Relaxed structures: Fm-3m LiF(100) on Fm-3m HoN(100)

8 cells of LiF(100) on 5 of HoN(100), with [010] along [01-3]; the film is strained by −3.4% and −3.4% in the plane and +2.7% along its normal. The learned potential PET-MAD placed the film on the substrate, for up to three pairs of terminations. DFT then relaxed up to 6 Å on each side of the interface, with the rest of the substrate held and the rest of the film rigid, and the same atoms of each slab alone.

The interface (72 F, 50 Ho, 72 Li and 50 N atoms), relaxed in r2SCAN+rVV10:
244
Lattice="3.4255 6.8509 0 -6.8509 3.4255 0 0 0 56" pbc="T T F"
Ho -1.713 1.711 7.413
Ho -5.138 5.136 7.413
Ho -1.713 5.136 7.413
Ho 1.713 5.136 7.413
Ho -1.713 8.562 7.413
N -3.43 3.423 7.455
N -0.004 3.423 7.455
N -3.43 6.848 7.455
N -0.004 6.848 7.455
N 3.421 6.848 7.455
N -1.717 1.713 9.79
Ho -6.849 3.425 9.808
Ho -3.423 3.425 9.808
Ho 0.002 3.425 9.808
N -5.142 5.138 9.79
N -1.717 5.138 9.79
N 1.709 5.138 9.79
Ho -3.423 6.851 9.808
Ho 0.002 6.851 9.808
N -1.717 8.563 9.79
N 0 0 12.277
Ho -1.713 1.713 12.277
N -3.425 3.425 12.277
N 0 3.425 12.277
Ho -5.138 5.138 12.277
Ho -1.713 5.138 12.277
Ho 1.713 5.138 12.277
N -3.425 6.851 12.277
N 0 6.851 12.277
Ho -1.713 8.564 12.277
Ho 0 0 14.699
N -1.713 1.713 14.699
Ho -3.425 3.425 14.699
Ho 0 3.425 14.699
N -5.138 5.138 14.699
N -1.713 5.138 14.699
N 1.713 5.138 14.699
Ho -3.425 6.851 14.699
Ho 0 6.851 14.699
N -1.713 8.564 14.699
N 0 0 17.121
Ho -1.713 1.713 17.121
N -3.425 3.425 17.121
N 0 3.425 17.121
Ho -5.138 5.138 17.121
Ho -1.713 5.138 17.121
Ho 1.713 5.138 17.121
N -3.425 6.851 17.121
N 0 6.851 17.121
Ho -1.713 8.564 17.121
Ho 0 0 19.543
N -1.713 1.713 19.543
Ho -3.425 3.425 19.543
Ho 0 3.425 19.543
N -5.138 5.138 19.543
N -1.713 5.138 19.543
N 1.713 5.138 19.543
Ho -3.425 6.851 19.543
Ho 0 6.851 19.543
N -1.713 8.564 19.543
N 0 0 21.965
Ho -1.713 1.713 21.965
N -3.425 3.425 21.965
N 0 3.425 21.965
Ho -5.138 5.138 21.965
Ho -1.713 5.138 21.965
Ho 1.713 5.138 21.965
N -3.425 6.851 21.965
N 0 6.851 21.965
Ho -1.713 8.564 21.965
Ho 0 0 24.387
N -1.713 1.713 24.387
Ho -3.425 3.425 24.387
Ho 0 3.425 24.387
N -5.138 5.138 24.387
N -1.713 5.138 24.387
N 1.713 5.138 24.387
Ho -3.425 6.851 24.387
Ho 0 6.851 24.387
N -1.713 8.564 24.387
N -0.001 0 26.829
Ho -1.713 1.72 26.808
N -3.419 3.423 26.831
N 0.002 3.432 26.831
Ho -5.13 5.139 26.808
Ho -1.712 5.138 26.817
Ho 1.705 5.137 26.808
N -3.428 6.844 26.831
N -0.007 6.853 26.831
Ho -1.712 8.556 26.808
Ho 0 -0.001 29.13
N -1.7 1.721 29.134
N -5.131 5.125 29.134
N 1.704 5.153 29.134
N -1.728 8.556 29.134
Ho -3.411 3.408 29.18
Ho 0.017 3.439 29.18
N -1.713 5.139 29.17
Ho -3.442 6.836 29.179
Ho -0.014 6.867 29.179
Li -1.713 5.141 31.293
F -2.691 3.445 31.731
F -0.015 4.164 31.734
F -3.409 6.122 31.729
F -0.733 6.839 31.731
Li -4.355 4.364 32.047
Li 0.931 5.921 32.048
Li -2.49 7.787 32.041
Li -3.424 1.717 32.117
Li -0.931 2.501 32.055
Li 1.714 3.431 32.12
F 0.815 1.717 32.255
F -5.139 2.617 32.254
F 1.715 7.669 32.255
F -4.237 8.571 32.254
Li 0.001 0.005 32.399
F -3.425 1.718 34.162
Li 0.851 1.739 34.19
Li -5.116 2.58 34.189
F -0.889 2.603 34.166
F 1.714 3.431 34.161
Li -2.571 3.466 34.19
F -4.253 4.32 34.167
Li -0.035 4.285 34.19
F -1.712 5.143 34.203
Li -3.389 6.002 34.19
F 0.829 5.966 34.167
Li -0.854 6.82 34.188
F -2.535 7.684 34.167
Li 1.691 7.706 34.189
Li -4.274 8.547 34.189
F 0.001 0.005 34.285
Li 0 0.004 36.241
F -1.72 0.861 36.244
Li -3.425 1.717 36.247
F 0.856 1.726 36.244
F -5.13 2.574 36.244
Li -0.862 2.574 36.244
F -2.573 3.431 36.244
Li 1.713 3.43 36.247
Li -4.282 4.293 36.247
F 0 4.282 36.244
F -3.425 6.004 36.245
Li 0.857 5.993 36.244
F -0.852 6.855 36.245
Li -2.563 7.713 36.244
F -4.281 8.561 36.244
Li -1.712 5.143 36.257
F 0.001 0.005 38.288
Li -1.712 0.862 38.288
F -3.425 1.718 38.288
Li 0.857 1.718 38.288
Li -5.138 2.574 38.288
F -0.856 2.574 38.288
Li -2.568 3.431 38.288
F 1.713 3.431 38.288
F -4.281 4.287 38.288
Li 0.001 4.287 38.288
F -1.712 5.143 38.288
Li 2.57 5.144 38.288
Li -3.425 6 38.288
F 0.857 6 38.288
Li -0.856 6.856 38.288
F -2.568 7.713 38.288
Li 0.001 0.005 40.325
F -1.712 0.862 40.325
Li -3.425 1.718 40.325
F 0.857 1.718 40.325
F -5.138 2.574 40.325
Li -0.856 2.574 40.325
F -2.568 3.431 40.325
Li 1.713 3.431 40.325
Li -4.281 4.287 40.325
F 0.001 4.287 40.325
Li -1.712 5.143 40.325
F 2.57 5.144 40.325
F -3.425 6 40.325
Li 0.857 6 40.325
F -0.856 6.856 40.325
Li -2.568 7.713 40.325
F 0.001 0.005 42.362
Li -1.712 0.862 42.362
F -3.425 1.718 42.362
Li 0.857 1.718 42.362
Li -5.138 2.574 42.362
F -0.856 2.574 42.362
Li -2.568 3.431 42.362
F 1.713 3.431 42.362
F -4.281 4.287 42.362
Li 0.001 4.287 42.362
F -1.712 5.143 42.362
Li 2.57 5.144 42.362
Li -3.425 6 42.362
F 0.857 6 42.362
Li -0.856 6.856 42.362
F -2.568 7.713 42.362
Li 0.001 0.005 44.399
F -1.712 0.862 44.399
Li -3.425 1.718 44.399
F 0.857 1.718 44.399
F -5.138 2.574 44.399
Li -0.856 2.574 44.399
F -2.568 3.431 44.399
Li 1.713 3.431 44.399
Li -4.281 4.287 44.399
F 0.001 4.287 44.399
Li -1.712 5.143 44.399
F 2.57 5.144 44.399
F -3.425 6 44.399
Li 0.857 6 44.399
F -0.856 6.856 44.399
Li -2.568 7.713 44.399
F 0.003 0.005 46.445
Li -1.71 0.862 46.449
F -3.422 1.718 46.445
Li 0.86 1.718 46.449
Li -5.135 2.574 46.449
F -0.853 2.574 46.445
Li -2.566 3.431 46.449
F 1.716 3.431 46.445
F -4.279 4.287 46.445
Li 0.003 4.287 46.449
F -1.71 5.143 46.445
Li 2.572 5.143 46.449
Li -3.422 6 46.449
F 0.86 6 46.445
Li -0.853 6.856 46.449
F -2.566 7.712 46.445
Li -3.422 1.715 48.436
Li -0.853 2.572 48.436
Li -6.848 3.428 48.436
Li -4.279 4.285 48.436
Li -1.71 5.141 48.436
Li 0.86 5.997 48.436
Li -5.135 6.854 48.436
Li -2.566 7.71 48.436
F -1.708 0.862 48.517
F -5.134 2.574 48.517
F -2.565 3.431 48.517
F 0.004 4.287 48.517
F -5.99 5.143 48.517
F -3.421 6 48.517
F -0.852 6.856 48.517
F -4.277 8.569 48.517

The strained slab of Fm-3m LiF(100) alone (72 F and 72 Li atoms), relaxed in r2SCAN+rVV10:
144
Lattice="3.4255 6.8509 0 -6.8509 3.4255 0 0 0 30.24" pbc="T T F"
F -1.712 0.862 6.946
F 0.857 1.718 6.946
F -5.137 2.575 6.945
F -2.568 3.431 6.946
F 0.001 4.287 6.945
F 2.57 5.144 6.946
F -3.424 6 6.947
F -0.855 6.856 6.945
Li 0.002 0.005 7.004
Li -3.425 1.718 7.004
Li -0.855 2.575 7.003
Li 1.714 3.431 7.004
Li -4.281 4.286 7.004
Li -1.711 5.143 7.003
Li 0.857 6 7.003
Li -2.567 7.713 7.004
F 0.001 0.006 9.005
Li -1.712 0.862 8.993
F -3.425 1.719 9.006
Li 0.857 1.718 8.993
Li -5.138 2.575 8.999
F -0.856 2.575 9.005
Li -2.568 3.431 8.995
F 1.713 3.431 9.005
F -4.281 4.287 9.005
Li 0 4.288 8.995
F -1.712 5.144 9.005
Li 2.57 5.144 8.994
Li -3.425 6 8.991
F 0.857 6 9.005
Li -0.856 6.856 8.996
F -2.568 7.713 9.005
Li -0.001 0.007 11.045
F -1.713 0.863 11.045
Li -3.425 1.719 11.044
F 0.856 1.719 11.045
F -5.138 2.575 11.044
Li -0.856 2.575 11.045
F -2.569 3.432 11.044
Li 1.712 3.432 11.045
Li -4.282 4.289 11.045
F 0 4.288 11.044
Li -1.714 5.145 11.045
F 2.569 5.145 11.045
F -3.426 6.001 11.045
Li 0.856 6.001 11.045
F -0.857 6.857 11.044
Li -2.57 7.713 11.045
F -0.001 0.007 13.084
Li -1.714 0.863 13.084
F -3.427 1.72 13.084
Li 0.855 1.72 13.084
Li -5.139 2.576 13.084
F -0.858 2.576 13.084
Li -2.57 3.433 13.084
F 1.712 3.433 13.084
F -4.283 4.289 13.084
Li -0.001 4.289 13.084
F -1.714 5.145 13.084
Li 2.568 5.145 13.084
Li -3.427 6.002 13.084
F 0.855 6.002 13.084
Li -0.858 6.858 13.084
F -2.57 7.714 13.084
Li -0.001 0.007 15.121
F -1.714 0.863 15.121
Li -3.427 1.72 15.121
F 0.855 1.72 15.121
F -5.139 2.576 15.121
Li -0.858 2.576 15.121
F -2.57 3.433 15.121
Li 1.712 3.433 15.121
Li -4.283 4.289 15.121
F -0.001 4.289 15.121
Li -1.714 5.145 15.121
F 2.568 5.145 15.121
F -3.427 6.002 15.121
Li 0.855 6.002 15.121
F -0.858 6.858 15.121
Li -2.57 7.714 15.121
F -0.001 0.007 17.158
Li -1.714 0.863 17.158
F -3.427 1.72 17.158
Li 0.855 1.72 17.158
Li -5.139 2.576 17.158
F -0.858 2.576 17.158
Li -2.57 3.433 17.158
F 1.712 3.433 17.158
F -4.283 4.289 17.158
Li -0.001 4.289 17.158
F -1.714 5.145 17.158
Li 2.568 5.145 17.158
Li -3.427 6.002 17.158
F 0.855 6.002 17.158
Li -0.858 6.858 17.158
F -2.57 7.714 17.158
Li -0.001 0.007 19.195
F -1.714 0.863 19.195
Li -3.427 1.72 19.195
F 0.855 1.72 19.195
F -5.139 2.576 19.195
Li -0.858 2.576 19.195
F -2.57 3.433 19.195
Li 1.712 3.433 19.195
Li -4.283 4.289 19.195
F -0.001 4.289 19.195
Li -1.714 5.145 19.195
F 2.568 5.145 19.195
F -3.427 6.002 19.195
Li 0.855 6.002 19.195
F -0.858 6.858 19.195
Li -2.57 7.714 19.195
F 0.001 0.007 21.241
Li -1.711 0.863 21.245
F -3.424 1.72 21.241
Li 0.858 1.72 21.245
Li -5.137 2.576 21.245
F -0.855 2.576 21.241
Li -2.568 3.432 21.245
F 1.714 3.432 21.241
F -4.28 4.289 21.241
Li 0.001 4.289 21.245
F -1.711 5.145 21.241
Li 2.57 5.145 21.245
Li -3.424 6.001 21.245
F 0.858 6.001 21.241
Li -0.855 6.858 21.245
F -2.568 7.714 21.241
Li 0.001 0.004 23.232
Li -3.424 1.717 23.232
Li -0.855 2.573 23.232
Li 1.714 3.43 23.232
Li -4.281 4.286 23.232
Li -1.711 5.143 23.232
Li 0.858 5.999 23.232
Li -2.568 7.712 23.232
F -1.71 0.863 23.314
F 0.859 1.72 23.314
F -5.136 2.576 23.314
F -2.567 3.432 23.314
F 0.002 4.289 23.314
F 2.572 5.145 23.314
F -3.423 6.002 23.314
F -0.854 6.858 23.314
